Relaxed structures: I4/mcm Ba3SiO5(112) on P2/c InTaO4(110)

1 cell of Ba3SiO5(112) on 2 of InTaO4(110), with [11-1] along [1-10]; the film is strained by +1.0% and −1.2% in the plane and +0.2% along its normal. The learned potential PET-MAD placed the film on the substrate, for up to three pairs of terminations. DFT then relaxed up to 6 Å on each side of the interface, with the rest of the substrate held and the rest of the film rigid, and the same atoms of each slab alone.

The interface (30 Ba, 20 In, 130 O, 10 Si and 20 Ta atoms), relaxed in r2SCAN+rVV10:
210
Lattice="-0.1122 7.5374 0 -10.3241 0 0 0 0 51.84" pbc="T T F"
O -8.974 1.103 6.753
O -3.812 1.103 6.753
O -8.515 4.595 6.811
O -3.353 4.595 6.811
In -8.726 6.629 7.391
In -3.564 6.629 7.391
Ta -8.996 2.865 7.475
Ta -3.834 2.865 7.475
O -5.554 3.23 7.895
O -0.392 3.23 7.895
O -6.874 7.229 8.023
O -1.712 7.229 8.023
O -8.117 2.599 9.1
O -2.955 2.599 9.1
O -9.749 6.267 9.199
O -4.587 6.267 9.199
In -6.273 3.436 9.822
In -1.111 3.436 9.822
Ta -6.271 7.185 9.758
Ta -1.109 7.185 9.758
O -5.437 1.384 10.005
O -0.275 1.384 10.005
O -7.209 5.309 10.03
O -2.047 5.309 10.03
O -7.823 0.034 10.803
O -2.661 0.034 10.803
O -9.64 3.963 10.871
O -4.478 3.963 10.871
In -8.837 1.865 11.083
In -3.675 1.865 11.083
Ta -8.861 5.675 11.065
Ta -3.699 5.675 11.065
O -5.333 6.632 11.602
O -0.171 6.632 11.602
O -7.071 2.865 11.767
O -1.909 2.865 11.767
O -8.115 5.548 12.795
O -2.953 5.548 12.795
O -9.806 1.784 12.953
O -4.644 1.784 12.953
Ta -6.284 2.767 13.486
Ta -1.122 2.767 13.486
In -6.34 6.556 13.469
In -1.178 6.556 13.469
O -7.225 0.878 13.71
O -2.063 0.878 13.71
O -5.534 4.492 13.678
O -0.372 4.492 13.678
O -7.925 3.117 14.547
O -2.763 3.117 14.547
O -9.728 7.04 14.58
O -4.566 7.04 14.58
Ta -8.865 1.229 14.772
Ta -3.703 1.229 14.772
In -8.921 4.977 14.789
In -3.759 4.977 14.789
O -5.344 2.212 15.305
O -0.181 2.212 15.305
O -7.147 5.985 15.463
O -1.985 5.985 15.463
O -8.115 1.113 16.505
O -2.953 1.113 16.505
O -9.918 4.886 16.663
O -4.756 4.886 16.663
In -6.34 2.121 17.178
In -1.178 2.121 17.178
Ta -6.397 5.87 17.195
Ta -1.234 5.87 17.195
O -5.534 0.058 17.387
O -0.372 0.058 17.387
O -7.337 3.981 17.42
O -2.175 3.981 17.42
O -9.728 2.606 18.289
O -4.566 2.606 18.289
O -8.037 6.22 18.257
O -2.875 6.22 18.257
In -8.921 0.543 18.498
In -3.759 0.543 18.498
Ta -8.977 4.332 18.481
Ta -3.816 4.332 18.481
O -5.456 5.315 19.014
O -0.294 5.315 19.014
O -7.147 1.551 19.172
O -1.985 1.551 19.172
O -8.232 4.228 20.204
O -3.03 4.216 20.176
O -9.933 0.443 20.395
O -4.766 0.465 20.401
Ta -6.422 1.406 20.916
Ta -1.234 1.414 20.902
In -6.452 5.245 20.863
In -1.257 5.263 20.858
O -5.657 3.127 21.097
O -0.471 3.132 21.124
O -7.474 7.079 21.149
O -2.299 7.087 21.143
O -8.056 1.788 21.967
O -2.872 1.774 21.978
O -4.694 5.726 21.989
In -3.839 3.645 22.097
O -9.861 5.723 22.061
In -9.006 3.661 22.197
Ta -3.932 7.437 22.241
Ta -9.085 7.447 22.283
O -2.101 4.679 22.724
O -5.509 0.799 22.825
O -0.335 0.837 22.814
O -7.216 4.647 22.793
O -4.545 3.726 24.027
O -8.393 7.39 23.988
O -3.287 7.381 23.997
O -9.726 3.723 24.152
Ta -1.193 4.227 24.31
Ta -6.279 4.175 24.354
In -1.393 0.684 24.636
In -6.458 0.48 24.719
O -7.005 2.598 25
O -1.933 2.705 25.027
O -6.241 5.674 25.439
O -1.464 5.599 25.461
O -0.589 0.689 26.467
O -5.949 0.567 26.666
Ba -3.852 6.54 26.726
Ba -8.786 2.092 26.89
Ba -1.55 3.829 27.851
Si -1.252 0.516 27.997
O -2.674 1.27 28.059
Si -6.343 0.714 28.274
O -9.153 4.084 28.285
O -4.041 4.598 28.32
Ba -6.665 4.91 28.34
O -1.55 6.479 28.332
O -6.55 2.278 28.647
O -7.828 7.446 28.6
O -0.17 1.189 28.983
O -5.269 7.528 29.108
Ba -9.744 6.251 29.942
Ba -4.143 2.516 30.056
Ba -3.32 6.199 30.28
Ba -8.987 2.626 30.451
O -1.388 3.962 30.473
O -7.811 4.933 31.415
O -5.189 4.923 31.475
Ba -6.586 7.452 31.556
O -6.501 2.589 31.804
O -9.079 0.396 32.064
O -3.835 0.447 32.094
Si -6.506 4.204 32.093
Si -1.384 4.2 32.089
O -1.379 5.809 32.395
Ba -1.316 0.895 32.605
O -2.688 3.473 32.755
O -0.059 3.498 32.765
O -6.525 4.354 33.724
Ba -4.617 2.13 33.992
Ba -8.383 2.151 33.985
Ba -9.143 5.912 33.992
Ba -3.975 5.906 33.986
O -6.589 7.461 34.255
O -10.315 0.806 35.224
O -2.621 0.78 35.215
Ba -1.362 3.382 35.373
O -1.413 6.007 35.583
Si -6.479 0.088 35.888
Si -1.302 0.077 35.888
O -3.944 3.849 35.89
O -9.107 3.852 35.889
O -6.48 1.696 36.192
Ba -6.529 4.319 36.402
O -7.901 6.896 36.552
O -5.272 6.922 36.562
O -1.302 0.241 37.521
Ba -9.076 1.793 37.783
Ba -3.92 1.799 37.788
Ba -9.83 5.553 37.789
Ba -3.272 5.575 37.782
O -1.366 3.347 38.052
O -7.834 4.204 39.012
O -5.204 4.23 39.021
Ba -6.575 6.806 39.169
O -6.514 1.893 39.379
Si -6.515 3.501 39.685
Si -1.367 3.512 39.684
O -9.157 7.273 39.687
O -3.996 7.276 39.685
O -1.401 5.125 39.964
Ba -1.302 0.236 40.147
O -2.666 2.791 40.378
O -0.044 2.826 40.375
O -6.497 3.663 41.331
Ba -4.628 1.424 41.502
Ba -9.136 5.244 41.495
Ba -3.886 5.208 41.581
Ba -8.421 1.453 41.707
O -6.723 6.898 41.77
O -0.051 0.046 42.578
O -2.778 7.493 42.609
Ba -1.327 2.669 43.066
O -1.304 5.273 43.165
Si -1.435 6.895 43.343
Si -6.581 6.877 43.41
O -3.859 2.729 43.685
O -9.174 3.406 43.653
O -5.221 6.075 43.832
O -6.364 0.913 43.853
Ba -6.391 3.597 43.98
O -7.835 6.061 44.036
Ba -3.879 0.575 44.946
O -1.476 7.287 44.916
Ba -9.806 5.252 45.112

The strained slab of I4/mcm Ba3SiO5(112) alone (30 Ba, 50 O and 10 Si atoms), relaxed in r2SCAN+rVV10:
90
Lattice="-0.1122 7.5374 0 -10.3241 0 0 0 0 32" pbc="T T F"
Ba -8.401 2.445 6.784
O -6.459 0.404 6.981
Ba -4.051 7.149 6.961
O -0.084 1.643 7.84
Ba -1.515 4.094 7.917
O -1.565 6.791 8.038
O -2.698 1.628 8.063
O -4.058 4.984 8.19
O -9.055 4.281 8.254
Si -1.331 0.825 8.479
Si -6.491 0.799 8.558
O -6.611 2.423 8.721
Ba -6.592 5.031 8.86
O -7.761 0.125 9.332
O -5.146 0.201 9.284
O -1.184 0.809 10.117
Ba -9.827 6.238 10.189
Ba -4.023 2.484 10.313
Ba -9.111 2.451 10.392
Ba -3.283 6.274 10.387
O -1.423 4.037 10.555
O -7.874 4.85 11.503
O -5.254 4.879 11.499
Ba -6.619 7.44 11.754
O -6.528 2.549 11.929
O -9.089 0.369 12.242
O -3.901 0.434 12.214
Si -6.555 4.162 12.197
Si -1.404 4.204 12.2
O -1.406 5.81 12.505
Ba -1.342 0.895 12.715
O -2.714 3.473 12.865
O -0.085 3.498 12.876
O -6.552 4.354 13.834
Ba -4.643 2.13 14.102
Ba -8.409 2.151 14.095
Ba -9.17 5.913 14.102
Ba -4.001 5.907 14.097
O -6.615 7.461 14.365
O -2.647 0.78 15.325
O -0.017 0.807 15.335
Ba -1.388 3.383 15.483
O -1.44 6.007 15.693
Si -6.505 0.088 15.998
Si -1.328 0.078 15.998
O -3.97 3.849 16
O -9.133 3.852 15.999
O -6.506 1.696 16.302
Ba -6.555 4.319 16.512
O -7.927 6.897 16.662
O -5.298 6.922 16.672
O -1.328 0.241 17.631
Ba -9.102 1.793 17.893
Ba -3.946 1.799 17.898
Ba -9.856 5.554 17.899
Ba -3.298 5.575 17.892
O -1.392 3.347 18.162
O -7.86 4.204 19.122
O -5.23 4.23 19.131
Ba -6.601 6.807 19.28
O -6.54 1.894 19.489
Si -6.541 3.501 19.795
Si -1.394 3.512 19.794
O -9.183 7.273 19.797
O -4.022 7.276 19.796
O -1.427 5.126 20.074
Ba -1.328 0.236 20.257
O -2.692 2.791 20.488
O -0.07 2.827 20.485
O -6.523 3.663 21.442
Ba -4.654 1.425 21.612
Ba -9.162 5.244 21.605
Ba -3.913 5.208 21.691
Ba -8.448 1.454 21.817
O -6.75 6.898 21.88
O -0.077 0.046 22.688
O -2.804 7.494 22.719
Ba -1.354 2.669 23.176
O -1.33 5.273 23.275
Si -6.608 6.877 23.52
Si -1.462 6.896 23.453
O -3.885 2.73 23.795
O -9.2 3.406 23.763
O -5.247 6.076 23.942
O -6.39 0.913 23.963
Ba -6.417 3.598 24.09
O -7.861 6.061 24.146
O -1.502 7.288 25.026
Ba -3.905 0.576 25.056
Ba -9.832 5.252 25.222
